Relaxed structures: amorphous Sb29Ge26Te45

A learned potential made each cell by melting and quenching, and DFT then relaxed it at 0 K.

A cell of the glass, with its volume free (Ge25Sb28Te44), relaxed in r2SCAN+rVV10:
97
Lattice="14.6146 0 0 0 14.6146 0 0 0 14.6146" pbc="T T T"
Te 8.208 7.61 0.015
Te 2.069 10.834 0.095
Sb 8.627 10.971 0.084
Te 9.081 3.498 0.612
Te 5.789 11.122 0.827
Sb 4.516 3.167 0.883
Sb 1.498 2.996 1.271
Ge 12.448 11.153 1.282
Sb 11.297 0.244 1.498
Ge 0.13 10.242 1.692
Te 14.328 7.665 1.759
Te 13.034 3.742 1.924
Sb 4.739 6.813 1.953
Te 7.546 0.654 2.525
Ge 11.87 8.743 2.47
Ge 6.263 8.979 2.458
Ge 8.3 7.135 2.638
Te 10.819 6.321 2.657
Ge 5.017 1.427 2.8
Te 9.24 10.983 2.878
Sb 6.914 4.783 3.012
Te 3.654 13.805 3.028
Ge 11.279 12.679 3.097
Ge 12.796 1.563 3.337
Sb 6.218 12.601 3.428
Te 0.678 0.75 3.552
Te 1.974 4.731 3.812
Sb 2.575 7.51 3.758
Ge 13.892 5.437 3.99
Te 0.847 11.187 4
Te 9.33 3.486 4.556
Te 5.212 10.135 4.705
Ge 12.94 11.577 4.737
Te 11.795 9.287 5.143
Ge 7.803 1.171 5.242
Te 4.987 2.571 5.176
Te 8.564 7.926 5.403
Te 10.04 13.991 5.37
Ge 11.497 1.588 5.622
Sb 6.563 5.933 5.738
Te 0.296 7.696 6.002
Ge 7.656 10.462 5.989
Ge 1.093 1.725 6.068
Ge 3.871 0.274 6.191
Sb 4.161 7.34 6.216
Te 13.754 3.827 6.392
Te 6.22 13.457 6.359
Sb 10.102 4.841 7.056
Te 13.594 0.423 7.3
Sb 13.671 12.175 7.254
Ge 0.739 5.652 7.522
Sb 3.387 4.982 7.715
Te 2.547 12.024 7.723
Sb 10.552 2.332 8.499
Sb 7.55 5.271 8.459
Te 6.972 9.847 8.504
Te 11.218 7.429 8.556
Sb 0.015 9.158 8.587
Te 11.306 11.416 8.609
Sb 2.936 9.258 8.7
Ge 8.63 7.812 8.949
Te 3.875 0.9 8.951
Te 7.855 1.703 9.14
Sb 4.916 12.923 9.144
Sb 8.643 13.529 9.385
Te 14.311 6.533 9.805
Ge 1.165 13.186 9.97
Te 0.622 2.913 10.085
Te 3.324 6.458 10.169
Sb 11.432 13.794 10.248
Sb 11.544 3.99 10.744
Ge 5.939 6.965 10.771
Te 14.278 11.122 11.032
Sb 4.832 3.184 11.338
Sb 8.783 4.566 11.327
Ge 11.648 8.164 11.258
Ge 3.133 10.038 11.262
Te 8.989 8.573 11.424
Ge 14.297 0.789 11.529
Te 3.277 12.644 11.631
Te 7.353 12.85 11.804
Ge 2.216 3.24 12.115
Te 5.377 9.167 12.328
Te 12.011 1.904 12.642
Sb 1.012 9.223 12.689
Ge 11.234 12.755 12.786
Sb 8.235 2.093 12.855
Te 5.65 5.401 13.047
Te 12.081 6.294 13.274
Sb 5.401 1.305 13.444
Te 1.676 1.03 13.478
Te 11.562 10.181 13.609
Ge 9.612 5.595 13.663
Te 1.318 5.096 13.815
Sb 3.552 7.173 13.898
Sb 9.028 13.767 13.967
Te 13.222 13.604 14.402

A cell of the glass, with its volume free (Ge27Sb30Te46), relaxed in r2SCAN+rVV10:
103
Lattice="14.901 0 0 0 14.901 0 0 0 14.901" pbc="T T T"
Te 4.637 6.022 0.349
Sb 4.551 10.465 0.26
Ge 13.392 2.752 0.59
Te 11.207 4.804 0.599
Te 9.208 1.271 0.719
Ge 13.426 9.964 0.681
Ge 5.404 14.417 0.685
Sb 0.415 7.952 0.759
Sb 2.711 4.052 1.233
Te 0.985 1.063 1.536
Ge 4.153 8.256 1.761
Te 11.336 8.583 1.777
Te 2.348 11.6 1.869
Ge 3.538 0.438 2.209
Ge 9.74 3.343 2.34
Te 14.204 5.714 2.311
Te 6.454 12.708 2.386
Te 4.791 2.695 2.711
Te 12.224 0.276 2.778
Sb 7.633 4.994 2.832
Sb 13.73 11.278 3.072
Sb 1.917 8.31 3.198
Sb 10.856 11.215 3.449
Te 5.974 8.596 3.602
Ge 14.728 0.126 3.715
Sb 1.809 5.404 3.686
Ge 12.706 7.41 3.729
Ge 4.269 11.882 3.837
Sb 8.869 7.32 4.032
Sb 11.765 2.851 4.075
Te 8.428 0.226 4.311
Ge 0.695 12.803 4.617
Te 3.368 14.345 4.635
Sb 14.053 9.254 5.122
Te 11.13 5.884 5.176
Sb 10.934 13.792 5.247
Te 6.64 3.934 5.259
Te 14.869 2.137 5.438
Sb 5.154 6.968 5.887
Te 11.339 9.898 5.89
Te 7.582 11.306 5.883
Sb 10.115 1.518 6.233
Ge 6.644 13.953 6.309
Te 13.681 13.113 6.676
Sb 7.874 7.513 6.767
Te 3.863 9.472 6.813
Te 3.311 2.448 6.918
Sb 8.654 4.758 7.109
Te 0.886 6.201 7.206
Ge 9.643 12.314 7.29
Ge 14.517 0.565 7.488
Te 12.22 3.898 7.777
Sb 2.604 12.842 7.829
Sb 5.893 1.723 7.974
Ge 6.145 10.436 8.144
Te 8.429 14.448 8.34
Ge 2.556 4.508 8.359
Te 0.315 10.149 8.691
Te 12.015 7.494 8.841
Te 5.231 12.979 8.794
Te 12.626 1.492 9.033
Te 4.686 5.882 9.036
Sb 1.723 0.327 9.136
Sb 2.544 8.202 9.112
Ge 13.912 5.513 9.295
Sb 7.167 3.909 9.503
Sb 10.705 11.042 9.501
Te 7.509 8.137 10.282
Ge 1.853 11.784 10.309
Te 1.396 3.695 10.553
Sb 5.114 1.063 10.651
Sb 13.308 9.283 10.68
Te 14.581 13.618 10.716
Te 9.146 2.108 10.808
Ge 10.103 6.226 10.765
Te 4.168 9.998 10.9
Te 10.732 13.466 10.955
Te 0.345 7.289 11.462
Te 12.139 4.44 11.552
Sb 4.024 3.555 11.738
Sb 8.904 10.152 11.688
Ge 8.096 13.082 11.906
Ge 3.292 14.289 11.913
Ge 7.331 0.662 12.165
Ge 6.28 7.287 12.526
Te 10.847 8.031 12.712
Ge 3.7 6.766 12.753
Te 7.865 5.096 12.975
Te 0.692 10.523 13.013
Ge 11.315 11.902 13.146
Ge 3.124 9.247 13.206
Te 12.657 1.177 13.317
Ge 10.379 2.939 13.423
Sb 13.432 6.157 13.384
Te 5.131 12.956 13.384
Sb 0.65 13.378 13.378
Te 3.183 1.574 13.61
Te 0.333 4.041 13.948
Te 7.182 8.995 14.345
Te 9.075 12.805 14.399
Sb 6.578 1.799 14.593
Ge 9.162 6.822 14.629
Sb 12.909 13.56 14.641

A cell of the glass, with its volume free (Ge25Sb28Te44), relaxed in r2SCAN+rVV10:
97
Lattice="14.611 0 0 0 14.611 0 0 0 14.611" pbc="T T T"
Sb 13.737 2.977 0.161
Sb 4.92 12.433 0.152
Te 2.251 0.599 0.323
Sb 8.31 7.339 0.358
Sb 4.561 2.158 0.787
Ge 9.582 3.19 0.858
Te 13.935 5.732 1.008
Te 3.012 8.491 1.026
Sb 9.843 13.751 1.405
Te 10.699 5.825 1.78
Sb 13.66 14.572 1.827
Te 3.492 4.483 2.025
Sb 6.479 10.87 1.965
Te 13.343 8.817 2.09
Sb 3.063 13.16 2.233
Te 11.249 1.439 2.586
Ge 1.184 9.452 3.021
Te 7.418 13.356 3.071
Te 6.496 7.151 3.167
Te 12.436 12.385 3.317
Te 7.921 2.966 3.44
Te 4.476 0.679 3.639
Te 14.599 2.036 3.86
Ge 2.681 2.679 4.031
Te 9.777 10.123 4.111
Te 4.653 10.896 4.159
Ge 5.833 4.622 4.315
Ge 10.192 6.318 4.271
Te 1.572 7.088 4.301
Ge 4.24 8.202 4.41
Ge 8.459 7.98 4.788
Sb 13.956 5.318 5.103
Ge 9.36 4.22 5.217
Ge 0.133 10.916 5.173
Te 1.425 13.293 5.308
Sb 12.194 7.485 5.561
Sb 8.018 11.852 5.584
Ge 12.163 13.585 5.668
Ge 14.21 0.501 5.981
Sb 9.585 14.277 5.955
Te 11.538 2.956 6.165
Te 3.074 3.704 6.472
Te 7.309 4.942 6.723
Te 5.539 13.678 6.881
Sb 6.212 1.905 6.968
Te 4.892 7.825 7.039
Te 12.613 11.343 6.996
Te 1.703 9.959 7.395
Sb 0.761 6.058 7.489
Sb 7.872 7.793 7.482
Ge 4.42 10.529 7.51
Sb 2.751 0.744 8.112
Sb 11.019 6.827 8.092
Ge 0.217 1.653 8.233
Te 9.049 10.473 8.218
Sb 0.391 12.366 8.456
Ge 9.172 14.19 8.629
Te 8.578 2.132 8.656
Ge 14.22 4.025 8.728
Sb 11.519 4.056 8.786
Sb 13.583 7.932 9.012
Ge 6.895 13.375 9.078
Sb 4.587 2.629 9.212
Te 13.165 0.25 9.741
Ge 7.238 11.111 10.055
Te 4.845 10.121 10.208
Te 2.777 6.111 10.286
Te 2.614 13.419 10.342
Te 6.722 5.691 10.498
Ge 14.249 11.45 10.839
Ge 0.602 4.722 10.92
Te 5.794 0.316 10.958
Te 1.309 9.418 11.042
Te 11.735 10.74 10.988
Ge 7.577 8.285 11.202
Sb 10.034 14.006 11.223
Te 13.217 6.442 11.478
Sb 8.241 1.696 11.683
Sb 0.197 13.834 12.012
Ge 8.893 4.804 12.054
Sb 7.808 12.451 12.372
Sb 0.918 2.592 12.509
Sb 4.591 5.897 12.559
Te 9.872 7.371 12.553
Te 3.75 3.065 12.653
Ge 0.171 8.08 12.978
Te 11.447 3.204 13.156
Te 6.072 8.626 13.427
Ge 11.768 11.214 13.575
Ge 3.164 10.521 13.708
Te 12.139 13.817 13.826
Sb 1.818 6.308 14.238
Te 7.285 4.702 14.327
Te 9.257 10.865 14.334
Ge 13.736 9.883 14.385
Te 7.975 0.785 14.578
Te 0.869 11.864 14.607

A cell of the glass, with its volume free (Ge27Sb30Te46), relaxed in r2SCAN+rVV10:
103
Lattice="14.8398 0 0 0 14.8398 0 0 0 14.8398" pbc="T T T"
Ge 6.252 11.586 0.144
Sb 9.184 7.406 0.442
Sb 3.746 0.033 0.514
Te 4.651 5.347 0.502
Te 8.512 13.128 0.537
Sb 1.263 3.637 0.553
Te 6.245 1.795 0.849
Ge 2.532 7.017 0.871
Sb 12.167 5.063 0.994
Te 12.288 12.171 1.077
Sb 9.527 3.893 1.165
Te 6.841 8.647 1.533
Ge 14.395 13.742 1.541
Te 0.357 8.976 2.198
Ge 2.306 10.927 2.475
Te 1.603 1.518 2.718
Sb 7.326 14.689 2.663
Sb 12.908 1.417 2.788
Te 4.961 13.012 2.794
Te 9.328 10.392 3.121
Te 10.104 2.011 3.259
Ge 12.806 4.069 3.399
Te 12.059 7.541 3.418
Sb 4.829 3.831 3.504
Sb 3.838 7.669 3.464
Ge 11.833 11.222 3.451
Te 0.459 5.294 3.613
Te 8.024 6.169 3.604
Te 0.511 12.552 3.952
Ge 13.999 10.189 4.214
Ge 2.289 3.488 4.409
Ge 9.702 8.111 4.423
Sb 4.054 10.268 4.573
Sb 3.502 14.619 4.891
Ge 1.569 7.467 5
Te 11.289 13.411 4.982
Te 5.653 1.619 5.211
Sb 5.266 6.094 5.417
Sb 14.11 1.263 5.451
Ge 11.529 4.43 5.528
Sb 8.906 4.849 5.957
Ge 14.764 8.908 6.336
Te 7.426 11.769 6.473
Te 12.519 6.717 6.565
Te 2.124 10.446 6.729
Te 2.024 2.147 6.791
Sb 13.832 13.512 6.76
Te 9.045 1.375 6.984
Te 2.824 6.16 6.958
Ge 9.879 12.44 6.974
Sb 9.526 7.483 7.14
Sb 12.148 2.42 7.195
Sb 3.83 13.061 7.503
Te 6.677 8.223 7.765
Te 11.289 10.457 7.939
Sb 14.434 3.989 8.147
Te 6.029 4.085 8.11
Te 5.817 0.055 8.603
Ge 9.856 14.328 8.574
Te 1.438 14.066 8.717
Ge 3.671 2.91 8.909
Ge 3.321 8.729 8.854
Te 12.45 14.529 9.16
Ge 7.749 2.311 9.334
Sb 12.432 5.795 9.344
Sb 6.999 11.349 9.275
Ge 0.82 11.037 9.416
Ge 6.47 6.354 9.635
Te 0.779 8.195 9.701
Sb 9.863 4.238 9.786
Ge 9.47 10.422 9.87
Te 2.076 4.608 10.191
Sb 0.19 2.448 10.52
Sb 8.126 13.762 10.615
Sb 4.143 0.921 10.712
Sb 12.473 8.384 10.694
Te 3.175 10.952 10.733
Ge 8.595 6.261 11.001
Te 4.512 7.155 11.213
Ge 9.865 8.388 11.224
Sb 11.133 2.283 11.526
Te 13.948 11.778 11.52
Te 10.34 12.268 11.577
Te 6.07 2.581 11.884
Te 13.318 4.073 12.265
Ge 2.044 8.885 12.302
Sb 0.729 14.107 12.511
Ge 3.623 4.792 12.658
Te 6.98 10.144 12.742
Te 5.011 13.457 13.19
Te 1.259 6.082 13.344
Ge 7.257 0.369 13.433
Te 2.361 1.903 13.435
Te 7.883 5.616 13.444
Te 12.825 8.023 13.437
Sb 9.711 9.682 13.562
Sb 14.778 10.139 13.689
Te 13.239 0.293 13.774
Te 9.926 1.821 14.031
Ge 5.675 7.773 14.012
Ge 13.559 2.871 14.738
Te 3.55 9.386 14.709
Te 1.636 12.64 14.815

A cell of the glass, with its volume free (Ge25Sb28Te44), relaxed in r2SCAN+rVV10:
97
Lattice="14.6499 0 0 0 14.6499 0 0 0 14.6499" pbc="T T T"
Sb 0.466 11.606 0.006
Sb 8.612 14.616 0.322
Te 0.363 1.399 0.5
Sb 14.163 6.588 0.764
Ge 13.056 13.423 0.84
Ge 6.387 3.618 0.889
Te 1.938 5.121 0.911
Sb 10.699 3.693 1.049
Te 3.022 13.311 0.951
Te 3.281 8.791 1.121
Sb 7.774 7.525 1.241
Te 10.957 11.588 1.222
Ge 12.316 9.142 1.62
Te 6.439 0.539 2.089
Te 10.794 1.1 2.349
Te 8.466 4.553 2.642
Ge 0.788 3.413 2.734
Te 12.789 4.912 2.692
Te 14.623 10.181 2.76
Te 3.418 2.325 2.88
Sb 3.433 10.915 2.927
Ge 2.577 6.882 3.158
Ge 13.653 12.606 3.161
Sb 6.329 10.736 3.275
Ge 2.631 14.491 3.278
Te 10.137 8.716 3.663
Te 4.98 5.749 3.815
Ge 6.435 13.312 3.988
Ge 8.86 1.959 4.171
Ge 0.623 13.807 4.519
Sb 10.526 5.959 4.798
Te 1.055 5.009 5.045
Sb 11.757 12.102 4.988
Sb 14.002 1.4 5.104
Te 2.891 9.123 5.242
Te 4.216 13.886 5.345
Sb 3.611 3.833 5.419
Te 14.184 8.127 5.546
Te 8.488 13.959 5.487
Sb 5.659 9.272 5.709
Te 10.81 3.081 5.799
Sb 9.004 9.163 6.294
Te 6.784 2.975 6.371
Te 8.277 6.435 6.475
Sb 1.483 12.174 6.496
Sb 11.947 14.585 6.515
Sb 13.403 10.694 6.868
Sb 12.378 6.494 7.009
Te 1.065 2.009 7.239
Sb 6.591 0.315 7.534
Ge 1.518 7.594 7.518
Ge 11.417 8.893 7.691
Te 5.516 11.135 7.836
Te 4.189 6.005 8.13
Sb 9.424 3.089 8.366
Sb 9.711 12.606 8.606
Sb 1.353 14.184 8.595
Ge 5.643 3.809 8.677
Ge 13.362 14 8.665
Sb 7.393 9.285 9.02
Te 0.141 5.702 9.076
Te 1.098 9.721 9.22
Te 4.217 1.703 9.31
Ge 12.191 11.987 9.508
Sb 8.671 0.466 9.622
Te 11.763 3.65 9.904
Te 9.979 6.838 9.913
Ge 12.842 1.296 10.205
Ge 3.57 8.996 10.156
Sb 11.81 9.138 10.287
Sb 2.646 5.117 10.4
Ge 8.308 11.312 10.51
Te 7.368 4.099 10.645
Sb 6.082 12.764 10.846
Ge 14.351 7.85 10.877
Te 6.414 7.619 11.262
Te 0.391 2.347 11.357
Sb 6.043 1.715 11.803
Te 3.981 11.053 11.946
Ge 12.367 12.744 11.868
Te 0.339 12.757 11.974
Ge 8.937 7.725 12.106
Te 11.336 0.45 12.216
Te 2.626 7.337 12.166
Ge 9.196 10.131 12.479
Te 13.288 5.553 12.991
Sb 2.181 0.601 13.149
Ge 11.314 11.042 13.343
Ge 13.257 2.723 13.411
Te 4.034 2.965 13.386
Ge 5.103 8.968 13.448
Te 6.143 13.63 13.522
Te 13.39 9.466 13.572
Te 8.308 2.551 13.75
Te 5.972 5.972 14.234
Te 10.024 6.8 14.354
Te 7.441 10.165 14.516

A cell of the glass, with its volume free (Ge27Sb30Te46), relaxed in r2SCAN+rVV10:
103
Lattice="14.9941 0 0 0 14.9941 0 0 0 14.9941" pbc="T T T"
Sb 13.796 12.565 0.034
Ge 6.728 10.644 0.388
Te 5.191 13.138 0.501
Te 7.663 7.783 0.732
Sb 10.785 2.274 0.775
Sb 1.338 11.415 0.939
Sb 2.446 14.096 1.034
Te 14.686 7.22 1.069
Ge 7.106 2.437 1.17
Te 14.287 14.974 1.626
Ge 12.222 7.477 1.899
Te 4.121 9.559 1.941
Te 8.458 0.401 2.081
Ge 10.519 5.586 2.229
Te 11.932 11.384 2.383
Te 4.11 4.688 2.633
Ge 6.422 13.145 2.908
Sb 6.012 7.685 3.122
Sb 1.66 7.639 3.193
Sb 6.722 3.928 3.357
Ge 12.528 9.199 3.618
Ge 0.864 11.624 3.631
Te 9.137 10.835 3.671
Te 4.747 0.152 3.772
Ge 4.909 11.291 3.792
Ge 14.548 13.756 3.974
Te 11.689 3.897 4.138
Te 9.159 6.963 4.162
Ge 14.887 9.411 4.263
Te 0.639 5.177 4.396
Sb 11.954 13.82 4.683
Te 6.739 9.792 5.088
Ge 2.86 11.684 5.138
Te 1.048 0.545 5.29
Ge 8.913 0.71 5.263
Sb 6.342 1.899 5.42
Sb 10.595 9.2 5.485
Te 3.721 7.833 5.68
Ge 3.222 14.091 5.733
Sb 9.411 4.458 5.833
Sb 13.164 5.797 5.814
Sb 12.649 1.203 6.454
Te 12.217 11.825 6.644
Te 7.978 13.541 6.601
Te 14.798 8.929 6.817
Te 3.605 3.81 6.88
Sb 1.603 5.95 7.059
Sb 2.553 9.952 7.251
Sb 14.44 3.81 7.393
Te 10.098 1.897 7.467
Te 10.674 6.037 7.76
Ge 10.063 12.748 7.914
Sb 4.632 14.925 7.928
Te 6.546 6.735 8.005
Te 5.324 11.017 8.448
Sb 2.497 1.771 8.538
Te 1.233 12.684 8.727
Te 7.089 2.948 8.851
Te 13.452 0.172 8.973
Te 9.126 10.585 9.002
Ge 4.984 4.665 9.219
Sb 11.627 8.987 9.282
Ge 3.718 12.907 9.517
Ge 11.12 14.247 9.653
Ge 13.465 4.518 9.754
Sb 8.492 5.432 9.809
Te 2.792 7.542 9.845
Sb 5.443 8.505 10.007
Te 14.015 7.062 10.113
Te 11.269 3.692 10.926
Ge 0.234 11.834 11.022
Te 3.579 2.425 11.083
Ge 13.116 10.404 11.124
Sb 9.616 0.858 11.191
Te 7.74 13.663 11.238
Te 9.87 7.945 11.279
Te 0.191 3.399 11.42
Te 11.663 12.549 11.673
Sb 6.332 2.256 11.911
Ge 3.297 5.909 12.014
Ge 8.981 11.302 11.982
Te 6.463 5.154 12.103
Te 2.193 10.639 12.267
Sb 4.015 12.763 12.257
Sb 14.432 13.994 12.49
Te 6.229 10.504 12.671
Ge 12.913 2.414 12.784
Ge 13.788 6.889 12.762
Ge 0.957 5.493 12.933
Sb 11.187 6.21 13.299
Ge 6.352 7.79 13.332
Te 2.102 14.856 13.285
Sb 13.742 9.471 13.615
Sb 10.967 0.176 13.712
Te 3.759 7.64 14.04
Sb 8.158 14.477 14.307
Te 8.704 3.688 14.488
Te 5.045 1.819 14.646
Sb 11.158 8.76 14.779
Te 12.878 4.061 14.924
Ge 4.287 4.67 14.876
Te 9.207 11.934 14.885
Te 1.645 3.981 14.965
